Relaxed crystal structures

CoSi3P3 (P21), relaxed in r2SCAN:
{"group": "P2_1", "cell": {"a": 5.903, "b": 5.712, "c": 12.747, "beta": 90.1}, "sites": [["Co", "2a", 0.0078, 0, 0.3784], ["Co", "2a", 0.4811, 0.0689, 0.8852], ["Si", "2a", 0.0634, 0.5364, 0.9276], ["Si", "2a", 0.0792, 0.369, 0.4542], ["Si", "2a", 0.1734, 0.5051, 0.1805], ["Si", "2a", 0.3613, 0.9503, 0.4272], ["Si", "2a", 0.3723, 0.9707, 0.7227], ["Si", "2a", 0.473, 0.9375, 0.1717], ["P", "2a", 0.0252, 0.1264, 0.6739], ["P", "2a", 0.124, 0.1423, 0.9264], ["P", "2a", 0.1315, 0.1107, 0.2196], ["P", "2a", 0.3463, 0.5778, 0.6797], ["P", "2a", 0.4134, 0.6973, 0.9506], ["P", "2a", 0.4391, 0.5527, 0.4277]]}

CdGeP2 (I-42d), relaxed in r2SCAN:
{"group": "I-42d", "cell": {"a": 5.762, "c": 10.826}, "sites": [["Cd", "4a", 0, 0, 0], ["Ge", "4b", 0, 0, 0.5], ["P", "8d", 0.2836, 0.25, 0.125]]}

Ca3Al2P4 (C2/c), relaxed in r2SCAN:
{"group": "C2/c", "cell": {"a": 12.631, "b": 9.821, "c": 6.46, "beta": 90.39}, "sites": [["Ca", "4e", 0, 0.0986, 0.25], ["Ca", "8f", 0.1206, 0.3708, 0.972], ["Al", "8f", 0.2037, 0.124, 0.5892], ["P", "8f", 0.1136, 0.3281, 0.4765], ["P", "8f", 0.1558, 0.0859, 0.9359]]}

Ca3Ga2P4 (C2/c), relaxed in r2SCAN:
{"group": "C2/c", "cell": {"a": 12.619, "b": 9.85, "c": 6.454, "beta": 91.02}, "sites": [["Ca", "4e", 0, 0.1002, 0.25], ["Ca", "8f", 0.1215, 0.3728, 0.9759], ["Ga", "8f", 0.2026, 0.1214, 0.5917], ["P", "8f", 0.114, 0.3279, 0.4785], ["P", "8f", 0.1539, 0.088, 0.9382]]}

Ca3Si8P14 (P21/c), relaxed in r2SCAN:
{"group": "P2_1/c", "cell": {"a": 12.176, "b": 13.566, "c": 6.248, "beta": 90.85}, "sites": [["Ca", "2a", 0, 0, 0], ["Ca", "4e", 0.3322, 0.1542, 0.8254], ["Si", "4e", 0.0834, 0.1872, 0.4632], ["Si", "4e", 0.111, 0.6859, 0.0417], ["Si", "4e", 0.3476, 0.5467, 0.8833], ["Si", "4e", 0.3499, 0.6879, 0.3829], ["P", "4e", 0.141, 0.0537, 0.6422], ["P", "4e", 0.1458, 0.1786, 0.129], ["P", "4e", 0.1628, 0.5471, 0.8732], ["P", "4e", 0.167, 0.6736, 0.3871], ["P", "4e", 0.4088, 0.1031, 0.2876], ["P", "4e", 0.4174, 0.5535, 0.2241], ["P", "4e", 0.4244, 0.6795, 0.7165]]}

LiZnP (F-43m), relaxed in r2SCAN:
{"group": "F-43m", "cell": {"a": 5.705}, "sites": [["Li", "4a", 0, 0, 0], ["Zn", "4b", 0.5, 0.5, 0.5], ["P", "4c", 0.25, 0.25, 0.25]]}

LiCdP (F-43m), relaxed in r2SCAN:
{"group": "F-43m", "cell": {"a": 6.092}, "sites": [["Li", "4a", 0, 0, 0], ["Cd", "4b", 0.5, 0.5, 0.5], ["P", "4c", 0.25, 0.25, 0.25]]}
